Relaxed structures from a DFT study of these cases:
- a 2-atom Sn cluster on hydroxylated α-Al2O3(0001), with 15.3 bridging OH per nm²
- a single Sn adatom on hydroxylated α-Al2O3(0001), with 15.3 bridging OH per nm²
- a 3-atom Sn cluster on hydroxylated α-Al2O3(0001), with 15.3 bridging OH per nm²
- a 4-atom Sn cluster on hydroxylated α-Al2O3(0001), with 15.3 bridging OH per nm²
- a 5-atom Sn cluster on hydroxylated α-Al2O3(0001), with 15.3 bridging OH per nm²
- a 6-atom Sn cluster on hydroxylated α-Al2O3(0001), with 15.3 bridging OH per nm²

They can include metastable forms and reference structures, such as a clean host or a free molecule. Learned potentials proposed many of the starting structures, and made any amorphous part.

A slab (Al49H21O84Sn3, net moment 2 μB), relaxed in r2SCAN+rVV10 with the first 35 atoms held:
157
Lattice="12.5758 0 0 -6.2879 10.891 0 0 0 26" pbc="T T F"
Al 0.001 0 2
Al 8.085 1.556 2
Al 3.594 3.112 2
Al -0.897 4.668 2
Al 7.187 6.224 2
Al 2.696 7.78 2
Al -1.796 9.336 2
O 11.002 0.59 2.137
O 1.299 1.069 2.137
O 3.871 1.453 2.137
O 6.511 2.146 2.137
O 9.383 2.625 2.137
O -0.621 3.009 2.137
O 2.019 3.702 2.137
O 4.892 4.181 2.137
O 7.464 4.565 2.137
O -2.472 5.258 2.137
O 0.401 5.737 2.137
O 2.972 6.121 2.137
O 5.612 6.814 2.137
O -4.091 7.293 2.137
O -1.519 7.677 2.137
O 1.121 8.369 2.137
O 3.994 8.848 2.137
O 6.565 9.233 2.137
O -3.37 9.925 2.137
O -0.498 10.404 2.137
O 2.074 10.788 2.137
Al 5.39 1.038 3.002
Al 0.899 2.594 3.002
Al 8.984 4.149 3.002
Al 4.492 5.705 3.002
Al 0.001 7.261 3.002
Al -4.49 8.817 3.002
Al 3.594 10.373 3.002
Al 2.695 0.518 3.282
Al 10.78 2.074 3.282
Al 6.29 3.631 3.28
Al 1.797 5.188 3.281
Al -2.695 6.743 3.28
Al 5.391 8.299 3.282
Al 0.899 9.854 3.281
O 4.276 0.066 4.279
O 6.789 0.558 4.277
O 9.598 0.932 4.279
O -0.215 1.622 4.282
O 2.296 2.12 4.282
O 5.107 2.49 4.277
O 7.87 3.176 4.279
O 10.383 3.67 4.277
O 0.617 4.045 4.283
O 3.375 4.733 4.283
O 5.888 5.226 4.279
O 8.699 5.6 4.277
O -1.114 6.289 4.278
O 1.401 6.782 4.28
O 4.205 7.154 4.282
O 6.97 7.844 4.28
O -3.093 8.338 4.277
O -0.284 8.712 4.279
O 2.48 9.401 4.28
O 4.992 9.894 4.28
O -4.775 10.269 4.279
Al 3.598 3.111 5.143
Al -0.899 4.667 5.147
Al 0.002 -0.001 5.155
Al 8.087 1.553 5.153
Al 7.188 6.221 5.152
Al 2.694 7.781 5.152
Al -1.797 9.334 5.152
Al 5.392 1.034 5.61
Al 0.897 2.595 5.616
Al 8.979 4.148 5.613
Al 4.491 5.707 5.61
Al -0.005 7.267 5.61
Al -4.495 8.816 5.613
Al 3.592 10.373 5.614
O 8.362 0.118 6.465
O 11.187 0.477 6.471
O 1.113 0.966 6.469
O 3.862 1.672 6.452
O 6.699 2.032 6.46
O 9.201 2.518 6.465
O -0.62 3.234 6.467
O 2.205 3.6 6.494
O 4.698 4.075 6.471
O 7.459 4.787 6.46
O -2.291 5.145 6.465
O 0.208 5.633 6.458
O 2.972 6.331 6.481
O 5.795 6.703 6.464
O 8.297 7.185 6.465
O -1.522 7.899 6.465
O 1.309 8.258 6.463
O 3.809 8.738 6.468
O 6.565 9.457 6.466
O -3.188 9.811 6.465
O -0.683 10.297 6.465
Al 2.693 0.51 7.392
Al 10.781 2.072 7.394
Al 6.299 3.625 7.393
Al 1.774 5.197 7.38
Al -2.698 6.74 7.393
Al 5.397 8.296 7.392
Al 0.9 9.852 7.393
Al 12.554 0.019 7.73
Al 8.066 1.575 7.724
Al 3.592 3.096 7.702
Al -0.928 4.686 7.715
Al 7.164 6.24 7.724
Al 2.681 7.805 7.725
Al -1.819 9.353 7.723
O 5.128 2.64 8.54
O 6.936 0.443 8.604
O 9.605 1.098 8.571
O -0.424 1.541 8.631
O 2.452 2.011 8.611
O 7.663 3.096 8.621
O -2.043 3.556 8.61
O 0.624 4.237 8.584
O 6.02 5.114 8.584
H 4.011 5.263 8.602
O 8.703 5.763 8.564
O -1.321 6.208 8.622
O 1.538 6.672 8.575
H -0.581 6.838 8.634
O 4.216 7.315 8.573
O 6.763 7.762 8.626
O -2.95 8.223 8.603
O -0.28 8.879 8.573
O 2.271 9.317 8.632
O 5.139 9.775 8.609
O -4.768 10.442 8.574
O -2.222 10.876 8.618
H 4.817 0.602 8.652
H 0.333 2.15 8.67
H 8.41 3.717 8.661
O 3.244 4.651 8.683
H 7.518 8.373 8.657
H 3.02 9.937 8.663
H -1.666 3.282 9.449
H 5.516 9.5 9.448
H 7.302 0.182 9.452
H 9.767 1.35 9.48
H 2.816 1.727 9.457
H 5.279 2.816 9.475
H 0.673 4.569 9.486
H 6.325 4.86 9.462
H 8.858 5.978 9.484
H 1.74 6.506 9.501
H 4.385 7.56 9.483
H -2.591 7.953 9.451
H -0.129 9.151 9.478
H -4.591 10.683 9.484
Sn 2.932 4.569 11.019
Sn 5.628 4.341 12.188
Sn 3.912 2.157 12.265

A slab (Al49H21O84Sn3, net moment 2 μB), relaxed in PBEsol with the first 35 atoms held:
157
Lattice="12.5758 0 0 -6.2879 10.891 0 0 0 26" pbc="T T F"
Al 0.001 0 2
Al 8.085 1.556 2
Al 3.594 3.112 2
Al -0.897 4.668 2
Al 7.187 6.224 2
Al 2.696 7.78 2
Al -1.796 9.336 2
O 11.002 0.59 2.137
O 1.299 1.069 2.137
O 3.871 1.453 2.137
O 6.511 2.146 2.137
O 9.383 2.625 2.137
O -0.621 3.009 2.137
O 2.019 3.702 2.137
O 4.892 4.181 2.137
O 7.464 4.565 2.137
O -2.472 5.258 2.137
O 0.401 5.737 2.137
O 2.972 6.121 2.137
O 5.612 6.814 2.137
O -4.091 7.293 2.137
O -1.519 7.677 2.137
O 1.121 8.369 2.137
O 3.994 8.848 2.137
O 6.565 9.233 2.137
O -3.37 9.925 2.137
O -0.498 10.404 2.137
O 2.074 10.788 2.137
Al 5.39 1.038 3.002
Al 0.899 2.594 3.002
Al 8.984 4.149 3.002
Al 4.492 5.705 3.002
Al 0.001 7.261 3.002
Al -4.49 8.817 3.002
Al 3.594 10.373 3.002
Al 2.695 0.519 3.293
Al 10.778 2.076 3.293
Al 6.292 3.63 3.293
Al 1.796 5.188 3.291
Al -2.696 6.744 3.292
Al 5.391 8.297 3.293
Al 0.9 9.854 3.294
O 4.275 0.07 4.291
O 6.793 0.554 4.287
O 9.604 0.929 4.293
O -0.219 1.627 4.293
O 2.294 2.113 4.285
O 5.112 2.485 4.287
O 7.87 3.176 4.291
O 10.38 3.67 4.286
O 0.614 4.045 4.288
O 3.38 4.732 4.286
O 5.893 5.223 4.285
O 8.7 5.601 4.289
O -1.12 6.297 4.288
O 1.398 6.78 4.284
O 4.212 7.154 4.29
O 6.968 7.849 4.291
O -3.096 8.341 4.288
O -0.282 8.712 4.288
O 2.483 9.398 4.291
O 4.993 9.891 4.294
O -4.777 10.271 4.292
Al 3.596 3.108 5.149
Al -0.001 0.007 5.164
Al 8.09 1.552 5.171
Al -0.905 4.673 5.163
Al 7.188 6.224 5.17
Al 2.696 7.774 5.164
Al -1.797 9.339 5.166
Al 5.397 1.033 5.626
Al 0.89 2.605 5.623
Al 8.983 4.149 5.626
Al 4.5 5.695 5.619
Al -0.01 7.269 5.621
Al -4.494 8.821 5.624
Al 3.602 10.363 5.628
O 8.376 0.094 6.493
O 11.195 0.478 6.502
O 1.111 0.975 6.487
O 3.864 1.682 6.475
O 6.709 2.008 6.489
O 9.202 2.515 6.488
O -0.634 3.245 6.486
O 2.215 3.602 6.476
O 4.726 4.065 6.481
O 7.467 4.77 6.489
O -2.293 5.159 6.485
O 0.211 5.633 6.46
O 2.971 6.325 6.476
O 5.804 6.683 6.48
O 8.287 7.194 6.485
O -1.532 7.921 6.483
O 1.31 8.246 6.483
O 3.811 8.729 6.499
O 6.558 9.449 6.496
O -3.193 9.83 6.489
O -0.669 10.294 6.481
Al 2.695 0.544 7.421
Al 10.783 2.103 7.415
Al 6.325 3.591 7.437
Al 1.782 5.186 7.394
Al -2.704 6.776 7.405
Al 5.397 8.268 7.406
Al 0.913 9.825 7.426
Al 3.622 3.13 7.713
Al -0.9 4.726 7.749
Al -1.802 9.392 7.749
Al -6.269 10.887 7.743
Al 8.096 1.511 7.762
Al 7.177 6.191 7.763
Al 2.667 7.745 7.754
O 4.088 0.05 8.613
O 6.963 0.393 8.643
O -0.36 1.575 8.588
H 1.508 2.471 8.608
O 5.125 2.611 8.59
O 10.459 3.656 8.642
O 0.648 4.2 8.562
O 3.234 4.669 8.649
O 6.039 5.068 8.631
H 3.992 5.312 8.595
O -1.316 6.272 8.615
O 1.519 6.634 8.605
H -0.557 6.902 8.65
O 4.232 7.294 8.574
O -3.038 8.337 8.634
O -0.286 8.855 8.599
H 4.835 0.695 8.651
O 9.659 1.213 8.671
O 2.426 2.079 8.654
O 7.675 3.032 8.664
H 8.533 3.503 8.709
O 8.733 5.919 8.658
O 6.735 7.733 8.659
H 7.605 8.184 8.703
O 2.263 9.245 8.692
H 3.126 9.702 8.746
O 5.095 9.816 8.668
O -4.744 10.56 8.663
H 10.086 0.347 8.819
H 9.175 5.087 8.913
H -4.284 9.727 8.895
H 7.336 0.152 9.506
H -0.53 1.568 9.545
H 5.18 2.86 9.534
H -1.848 3.395 9.543
H 0.803 4.421 9.516
H 6.323 4.836 9.531
H 1.734 6.386 9.529
H 4.405 7.35 9.525
H -2.764 7.927 9.474
H -0.121 9.107 9.519
H 5.482 9.494 9.503
Sn 2.719 1.599 10.94
Sn 3.158 4.549 11.105
Sn 0.616 3.598 11.979

A slab (Al49H21O84Sn3, net moment 2 μB), relaxed in rev-vdW-DF2 with the first 35 atoms held:
157
Lattice="12.5758 0 0 -6.2879 10.891 0 0 0 26" pbc="T T F"
Al 0.001 0 2
Al 8.085 1.556 2
Al 3.594 3.112 2
Al -0.897 4.668 2
Al 7.187 6.224 2
Al 2.696 7.78 2
Al -1.796 9.336 2
O 11.002 0.59 2.137
O 1.299 1.069 2.137
O 3.871 1.453 2.137
O 6.511 2.146 2.137
O 9.383 2.625 2.137
O -0.621 3.009 2.137
O 2.019 3.702 2.137
O 4.892 4.181 2.137
O 7.464 4.565 2.137
O -2.472 5.258 2.137
O 0.401 5.737 2.137
O 2.972 6.121 2.137
O 5.612 6.814 2.137
O -4.091 7.293 2.137
O -1.519 7.677 2.137
O 1.121 8.369 2.137
O 3.994 8.848 2.137
O 6.565 9.233 2.137
O -3.37 9.925 2.137
O -0.498 10.404 2.137
O 2.074 10.788 2.137
Al 5.39 1.038 3.002
Al 0.899 2.594 3.002
Al 8.984 4.149 3.002
Al 4.492 5.705 3.002
Al 0.001 7.261 3.002
Al -4.49 8.817 3.002
Al 3.594 10.373 3.002
Al 2.695 0.519 3.301
Al 10.778 2.076 3.301
Al 6.292 3.631 3.301
Al 1.797 5.188 3.299
Al -2.696 6.743 3.3
Al 5.391 8.297 3.301
Al 0.9 9.854 3.302
O 4.274 0.068 4.301
O 6.795 0.554 4.297
O 9.603 0.931 4.304
O -0.22 1.626 4.303
O 2.295 2.113 4.295
O 5.112 2.487 4.296
O 7.869 3.176 4.301
O 10.381 3.67 4.297
O 0.614 4.046 4.298
O 3.379 4.732 4.296
O 5.895 5.223 4.296
O 8.699 5.603 4.3
O -1.12 6.295 4.298
O 1.4 6.78 4.293
O 4.211 7.156 4.299
O 6.967 7.848 4.301
O -3.095 8.34 4.298
O -0.283 8.714 4.298
O 2.482 9.399 4.301
O 4.995 9.892 4.304
O -4.777 10.272 4.303
Al -0.001 0.006 5.179
Al 8.089 1.554 5.185
Al 3.597 3.107 5.165
Al -0.904 4.673 5.178
Al 7.189 6.224 5.185
Al 2.696 7.774 5.177
Al -1.798 9.338 5.18
Al 5.397 1.033 5.641
Al 0.891 2.605 5.639
Al 8.983 4.149 5.643
Al 4.499 5.695 5.635
Al -0.009 7.269 5.636
Al -4.493 8.82 5.641
Al 3.601 10.365 5.644
O 8.375 0.094 6.516
O 11.194 0.479 6.524
O 1.113 0.976 6.509
O 3.866 1.681 6.495
O 6.708 2.012 6.508
O 9.203 2.517 6.51
O -0.632 3.242 6.507
O 2.213 3.601 6.495
O 4.726 4.066 6.5
O 7.466 4.77 6.51
O -2.293 5.158 6.506
O 0.214 5.633 6.479
O 2.971 6.326 6.495
O 5.801 6.686 6.501
O 8.289 7.193 6.508
O -1.531 7.917 6.503
O 1.308 8.25 6.501
O 3.813 8.733 6.519
O 6.558 9.447 6.517
O -3.193 9.829 6.509
O -0.668 10.294 6.5
Al 2.699 0.544 7.446
Al 10.784 2.103 7.442
Al 1.785 5.186 7.42
Al -2.702 6.772 7.434
Al 5.396 8.27 7.432
Al 6.321 3.594 7.459
Al 0.911 9.827 7.451
Al 3.619 3.132 7.743
Al 8.094 1.516 7.789
Al -0.898 4.721 7.775
Al 7.174 6.192 7.791
Al 2.667 7.749 7.776
Al -1.801 9.388 7.774
Al -6.27 10.888 7.77
O 4.093 0.043 8.64
O -0.359 1.574 8.625
O 5.123 2.616 8.618
O 0.649 4.207 8.596
H 3.986 5.311 8.631
O -1.313 6.264 8.648
O 1.517 6.642 8.629
O 4.227 7.3 8.607
O -0.284 8.858 8.629
O 6.956 0.402 8.669
H 4.842 0.681 8.685
O 9.653 1.216 8.704
O 2.44 2.074 8.69
H 1.518 2.446 8.659
O 7.671 3.035 8.694
O -2.106 3.649 8.673
O 3.231 4.671 8.674
O 6.034 5.073 8.66
O 8.728 5.919 8.688
H -0.556 6.89 8.693
O 6.734 7.733 8.688
H 7.595 8.19 8.749
O -3.025 8.331 8.668
O 2.26 9.244 8.724
O 5.104 9.816 8.705
O -4.746 10.563 8.69
H 8.519 3.513 8.755
H 3.112 9.708 8.804
H 10.065 0.352 8.875
H 9.156 5.103 8.994
H -4.3 9.74 8.962
H 0.79 4.431 9.547
H -2.751 7.941 9.518
H 5.485 9.505 9.545
H 7.29 0.183 9.553
H -0.545 1.541 9.578
H 5.199 2.844 9.564
H -1.843 3.395 9.576
H 6.298 4.852 9.568
H 1.72 6.414 9.558
H 4.389 7.375 9.559
H -0.121 9.089 9.554
Sn 2.762 1.566 11.031
Sn 3.152 4.54 11.201
Sn 0.565 3.538 12.031

A slab (Al49H21O84Sn3), relaxed in PBEsol with the first 35 atoms held:
157
Lattice="12.5758 0 0 -6.2879 10.891 0 0 0 26" pbc="T T F"
Al 0.001 0 2
Al 8.085 1.556 2
Al 3.594 3.112 2
Al -0.897 4.668 2
Al 7.187 6.224 2
Al 2.696 7.78 2
Al -1.796 9.336 2
O 11.002 0.59 2.137
O 1.299 1.069 2.137
O 3.871 1.453 2.137
O 6.511 2.146 2.137
O 9.383 2.625 2.137
O -0.621 3.009 2.137
O 2.019 3.702 2.137
O 4.892 4.181 2.137
O 7.464 4.565 2.137
O -2.472 5.258 2.137
O 0.401 5.737 2.137
O 2.972 6.121 2.137
O 5.612 6.814 2.137
O -4.091 7.293 2.137
O -1.519 7.677 2.137
O 1.121 8.369 2.137
O 3.994 8.848 2.137
O 6.565 9.233 2.137
O -3.37 9.925 2.137
O -0.498 10.404 2.137
O 2.074 10.788 2.137
Al 5.39 1.038 3.002
Al 0.899 2.594 3.002
Al 8.984 4.149 3.002
Al 4.492 5.705 3.002
Al 0.001 7.261 3.002
Al -4.49 8.817 3.002
Al 3.594 10.373 3.002
Al 2.696 0.52 3.293
Al 10.78 2.074 3.293
Al 6.289 3.629 3.293
Al 1.799 5.187 3.293
Al -2.693 6.743 3.291
Al 5.389 8.299 3.292
Al 0.898 9.854 3.294
O 4.276 0.067 4.288
O 6.787 0.556 4.288
O 9.6 0.933 4.288
O -0.216 1.624 4.289
O 2.297 2.113 4.288
O 5.11 2.489 4.288
O 7.869 3.178 4.29
O 10.381 3.671 4.289
O 0.619 4.045 4.288
O 3.377 4.735 4.292
O 5.889 5.226 4.287
O 8.705 5.599 4.288
O -1.116 6.29 4.291
O 1.396 6.779 4.289
O 4.211 7.155 4.291
O 6.967 7.848 4.286
O -3.094 8.335 4.286
O -0.283 8.71 4.291
O 2.476 9.402 4.289
O 4.991 9.892 4.288
O -4.776 10.267 4.288
Al 7.188 6.223 5.15
Al -0.001 0.001 5.167
Al 8.085 1.553 5.167
Al 3.598 3.11 5.168
Al -0.893 4.666 5.155
Al 2.694 7.777 5.167
Al -1.797 9.335 5.168
Al 5.388 1.034 5.627
Al 0.902 2.59 5.625
Al 8.984 4.146 5.625
Al 4.488 5.706 5.628
Al -0.002 7.263 5.625
Al -4.494 8.823 5.617
Al 3.589 10.374 5.624
O 8.361 0.123 6.483
O 11.188 0.478 6.482
O 1.113 0.957 6.484
O 3.871 1.679 6.481
O 6.696 2.031 6.487
O 9.201 2.521 6.488
O -0.625 3.229 6.474
O 2.205 3.591 6.487
O 4.709 4.077 6.487
O 7.456 4.78 6.47
O -2.283 5.149 6.501
O 0.214 5.631 6.491
O 2.971 6.346 6.486
O 5.8 6.705 6.5
O 8.289 7.181 6.466
O -1.525 7.889 6.49
O 1.304 8.254 6.489
O 3.803 8.739 6.477
O 6.562 9.447 6.488
O -3.182 9.817 6.472
O -0.683 10.291 6.486
Al 2.702 0.517 7.413
Al 10.781 2.067 7.41
Al 6.285 3.619 7.415
Al 1.809 5.185 7.425
Al -2.717 6.749 7.407
Al 5.374 8.305 7.401
Al 0.901 9.849 7.418
Al -0.9 4.665 7.724
Al 7.178 6.205 7.718
Al 12.56 0.02 7.758
Al 8.061 1.574 7.755
Al 3.57 3.132 7.757
Al 2.678 7.799 7.758
Al -1.82 9.353 7.757
O 6.927 0.436 8.641
O 9.608 1.1 8.604
O 2.433 1.995 8.634
O 5.116 2.645 8.6
O 0.632 4.198 8.594
O 8.721 5.755 8.585
O 1.543 6.668 8.645
H -0.522 6.888 8.629
O 4.239 7.322 8.601
O -2.989 8.226 8.58
H 7.647 8.39 8.553
O -0.277 8.847 8.597
O 5.118 9.779 8.606
O -4.758 10.415 8.587
H 4.839 0.613 8.681
O -0.417 1.552 8.654
H 0.359 2.164 8.672
O 7.663 3.106 8.655
O -2.023 3.565 8.67
H 8.423 3.736 8.688
O 3.181 4.663 8.658
O 6.053 5.118 8.663
H 3.944 5.287 8.685
O -1.274 6.232 8.673
O 6.857 7.784 8.655
O 2.279 9.331 8.654
H 3.042 9.957 8.661
O -2.216 10.882 8.656
H -1.551 3.212 9.447
H 7.337 0.131 9.467
H 9.759 1.398 9.512
H 2.826 1.694 9.47
H 5.281 2.923 9.512
H 0.739 4.452 9.526
H 6.504 4.79 9.462
H 8.785 6.06 9.525
H 1.924 6.364 9.486
H 4.387 7.576 9.533
H -2.894 8.022 9.541
H -0.144 9.102 9.522
H 5.337 9.549 9.531
H -4.574 10.613 9.517
Sn -1.461 5.832 11.017
Sn 6.673 7.757 11.016
Sn -3.549 7.127 12.234

A slab (Al49H21O84Sn3), relaxed in rev-vdW-DF2 with the first 35 atoms held:
157
Lattice="12.5758 0 0 -6.2879 10.891 0 0 0 26" pbc="T T F"
Al 0.001 0 2
Al 8.085 1.556 2
Al 3.594 3.112 2
Al -0.897 4.668 2
Al 7.187 6.224 2
Al 2.696 7.78 2
Al -1.796 9.336 2
O 11.002 0.59 2.137
O 1.299 1.069 2.137
O 3.871 1.453 2.137
O 6.511 2.146 2.137
O 9.383 2.625 2.137
O -0.621 3.009 2.137
O 2.019 3.702 2.137
O 4.892 4.181 2.137
O 7.464 4.565 2.137
O -2.472 5.258 2.137
O 0.401 5.737 2.137
O 2.972 6.121 2.137
O 5.612 6.814 2.137
O -4.091 7.293 2.137
O -1.519 7.677 2.137
O 1.121 8.369 2.137
O 3.994 8.848 2.137
O 6.565 9.233 2.137
O -3.37 9.925 2.137
O -0.498 10.404 2.137
O 2.074 10.788 2.137
Al 5.39 1.038 3.002
Al 0.899 2.594 3.002
Al 8.984 4.149 3.002
Al 4.492 5.705 3.002
Al 0.001 7.261 3.002
Al -4.49 8.817 3.002
Al 3.594 10.373 3.002
Al 2.696 0.52 3.301
Al 10.78 2.074 3.301
Al 6.289 3.63 3.302
Al 1.799 5.187 3.301
Al -2.693 6.743 3.299
Al 5.389 8.299 3.3
Al 0.898 9.854 3.302
O 4.274 0.066 4.299
O 6.789 0.556 4.298
O 9.599 0.935 4.298
O -0.217 1.623 4.299
O 2.298 2.113 4.298
O 5.109 2.49 4.298
O 7.868 3.178 4.3
O 10.382 3.67 4.299
O 0.618 4.046 4.298
O 3.377 4.734 4.301
O 5.891 5.226 4.298
O 8.704 5.601 4.299
O -1.117 6.289 4.301
O 1.398 6.779 4.298
O 4.211 7.157 4.301
O 6.966 7.846 4.298
O -3.092 8.335 4.297
O -0.284 8.711 4.3
O 2.476 9.401 4.299
O 4.993 9.892 4.298
O -4.776 10.268 4.299
Al -0.001 0.001 5.181
Al 8.085 1.554 5.182
Al 3.597 3.11 5.183
Al -0.894 4.666 5.171
Al 7.188 6.224 5.167
Al 2.695 7.778 5.18
Al -1.797 9.335 5.182
Al 5.388 1.035 5.643
Al 0.902 2.591 5.641
Al 8.984 4.147 5.642
Al 4.488 5.706 5.644
Al -0.002 7.262 5.64
Al -4.494 8.822 5.635
Al 3.589 10.375 5.64
O 8.36 0.121 6.505
O 11.187 0.481 6.501
O 1.116 0.959 6.505
O 3.87 1.676 6.504
O 6.695 2.033 6.508
O 9.202 2.521 6.508
O -0.625 3.228 6.496
O 2.205 3.591 6.507
O 4.712 4.077 6.508
O 7.457 4.781 6.494
O -2.285 5.15 6.52
O 0.216 5.631 6.51
O 2.97 6.343 6.505
O 5.798 6.706 6.521
O 8.291 7.183 6.492
O -1.524 7.888 6.511
O 1.303 8.257 6.507
O 3.805 8.74 6.496
O 6.562 9.446 6.51
O -3.184 9.818 6.495
O -0.681 10.293 6.506
Al 2.702 0.516 7.441
Al 10.781 2.068 7.437
Al 6.287 3.622 7.442
Al 1.809 5.184 7.448
Al -2.712 6.747 7.435
Al 5.373 8.304 7.43
Al 0.901 9.85 7.444
Al 7.179 6.211 7.75
Al 12.56 0.021 7.782
Al 8.062 1.575 7.781
Al 3.572 3.131 7.784
Al -0.902 4.666 7.754
Al 2.675 7.798 7.78
Al -1.818 9.353 7.783
O 9.607 1.097 8.634
O 5.117 2.648 8.631
O 0.633 4.196 8.618
O 8.721 5.757 8.617
O 4.23 7.322 8.628
O -2.982 8.227 8.616
H 7.621 8.397 8.607
O -0.276 8.853 8.628
O 5.114 9.784 8.631
O -4.762 10.416 8.622
O 6.922 0.442 8.667
H 4.836 0.608 8.723
O -0.417 1.548 8.686
O 2.43 2 8.663
H 0.352 2.162 8.716
O 7.666 3.104 8.686
O -2.034 3.567 8.688
H 8.425 3.73 8.729
O 3.18 4.66 8.69
O 6.047 5.124 8.689
H 3.94 5.281 8.731
O -1.272 6.226 8.705
O 1.535 6.671 8.666
H -0.517 6.871 8.655
O 6.843 7.782 8.695
O 2.279 9.327 8.684
H 3.037 9.954 8.702
O -2.215 10.878 8.688
H 7.292 0.165 9.52
H 2.789 1.725 9.522
H -1.612 3.24 9.501
H 6.459 4.812 9.513
H 1.877 6.397 9.533
H 9.759 1.367 9.55
H 5.281 2.899 9.551
H 0.771 4.416 9.554
H 8.801 6.033 9.558
H 4.352 7.568 9.564
H -2.867 8.037 9.572
H -0.135 9.093 9.555
H 5.309 9.585 9.565
H -4.583 10.62 9.552
Sn -1.364 5.915 11.138
Sn 6.648 7.736 11.121
Sn -3.542 7.116 12.351

A slab (Al49H21O84Sn4), relaxed in r2SCAN+rVV10 with the first 35 atoms held:
158
Lattice="12.5758 0 0 -6.2879 10.891 0 0 0 26" pbc="T T F"
Al 0.001 0 2
Al 8.085 1.556 2
Al 3.594 3.112 2
Al -0.897 4.668 2
Al 7.187 6.224 2
Al 2.696 7.78 2
Al -1.796 9.336 2
O 11.002 0.59 2.137
O 1.299 1.069 2.137
O 3.871 1.453 2.137
O 6.511 2.146 2.137
O 9.383 2.625 2.137
O -0.621 3.009 2.137
O 2.019 3.702 2.137
O 4.892 4.181 2.137
O 7.464 4.565 2.137
O -2.472 5.258 2.137
O 0.401 5.737 2.137
O 2.972 6.121 2.137
O 5.612 6.814 2.137
O -4.091 7.293 2.137
O -1.519 7.677 2.137
O 1.121 8.369 2.137
O 3.994 8.848 2.137
O 6.565 9.233 2.137
O -3.37 9.925 2.137
O -0.498 10.404 2.137
O 2.074 10.788 2.137
Al 5.39 1.038 3.002
Al 0.899 2.594 3.002
Al 8.984 4.149 3.002
Al 4.492 5.705 3.002
Al 0.001 7.261 3.002
Al -4.49 8.817 3.002
Al 3.594 10.373 3.002
Al 2.697 0.519 3.278
Al 10.779 2.075 3.278
Al 6.288 3.631 3.278
Al 1.798 5.188 3.278
Al -2.694 6.743 3.277
Al 5.39 8.297 3.28
Al 0.899 9.854 3.279
O 4.276 0.063 4.28
O 6.79 0.558 4.276
O 9.6 0.933 4.282
O -0.216 1.617 4.282
O 2.296 2.112 4.278
O 5.105 2.487 4.276
O 7.868 3.177 4.276
O 10.383 3.672 4.275
O 0.613 4.043 4.276
O 3.378 4.732 4.278
O 5.891 5.228 4.275
O 8.698 5.601 4.278
O -1.114 6.289 4.275
O 1.399 6.784 4.277
O 4.208 7.157 4.278
O 6.971 7.846 4.28
O -3.092 8.339 4.278
O -0.285 8.711 4.28
O 2.48 9.4 4.28
O 4.991 9.899 4.284
O -4.775 10.27 4.28
Al 8.082 1.556 5.149
Al -0.898 4.669 5.141
Al 3.596 3.109 5.153
Al 7.186 6.223 5.153
Al 2.697 7.778 5.156
Al -1.795 9.333 5.157
Al -6.284 10.889 5.15
Al 5.386 1.034 5.611
Al 0.9 2.592 5.607
Al 8.978 4.156 5.607
Al 4.49 5.704 5.609
Al -0.001 7.264 5.61
Al -4.49 8.816 5.611
Al 3.59 10.374 5.615
O 8.363 0.121 6.468
O 11.187 0.486 6.499
O 1.106 0.967 6.485
O 3.87 1.673 6.465
O 6.691 2.03 6.465
O 9.188 2.521 6.452
O -0.621 3.216 6.46
O 2.208 3.586 6.457
O 4.707 4.074 6.463
O 7.462 4.789 6.463
O -2.284 5.153 6.461
O 0.214 5.631 6.457
O 2.974 6.346 6.462
O 5.794 6.701 6.465
O 8.297 7.188 6.468
O -1.519 7.892 6.473
O 1.305 8.255 6.471
O 3.807 8.746 6.47
O 6.56 9.456 6.46
O -3.183 9.809 6.468
O -0.683 10.295 6.469
Al 2.708 0.514 7.399
Al 10.751 2.084 7.376
Al 6.287 3.627 7.392
Al 1.808 5.184 7.381
Al -2.7 6.739 7.399
Al 5.387 8.292 7.392
Al 0.9 9.849 7.4
Al 8.054 1.571 7.716
Al 3.573 3.129 7.725
Al -0.904 4.685 7.697
Al 7.16 6.239 7.723
Al 2.67 7.796 7.731
Al -1.813 9.349 7.73
Al 6.282 10.89 7.717
O -2.045 3.558 8.546
O 0.635 4.193 8.527
O 6.936 0.442 8.609
O 9.602 1.128 8.588
O 2.437 1.999 8.602
H 0.372 2.175 8.646
O 5.112 2.651 8.566
O 7.66 3.095 8.617
O 3.171 4.652 8.617
O 6.036 5.109 8.607
O 8.702 5.769 8.574
O 1.539 6.658 8.602
O 4.215 7.326 8.568
O 6.761 7.764 8.622
O -2.943 8.217 8.609
H 7.516 8.375 8.646
O -0.274 8.872 8.574
O 2.271 9.318 8.632
O 5.148 9.786 8.614
O -4.755 10.422 8.557
O -2.217 10.871 8.631
H 4.823 0.595 8.667
O -0.376 1.54 8.712
H 8.405 3.719 8.65
H 3.925 5.264 8.656
O -1.306 6.188 8.654
H -0.557 6.813 8.667
H 3.023 9.931 8.677
H -1.724 3.384 9.441
H 0.808 4.448 9.439
H 6.411 4.835 9.449
H 7.313 0.179 9.453
H 9.637 1.491 9.482
H 2.777 1.749 9.465
H 5.278 2.891 9.478
H 8.823 6.032 9.49
H 1.886 6.378 9.454
H 4.381 7.553 9.483
H -2.605 7.972 9.476
H -0.111 9.111 9.487
H 5.521 9.494 9.452
H -4.561 10.572 9.484
Sn -0.494 1.13 11.11
Sn -1.53 5.807 11.616
Sn 10.102 3.139 11.88
Sn 0.37 3.753 11.884
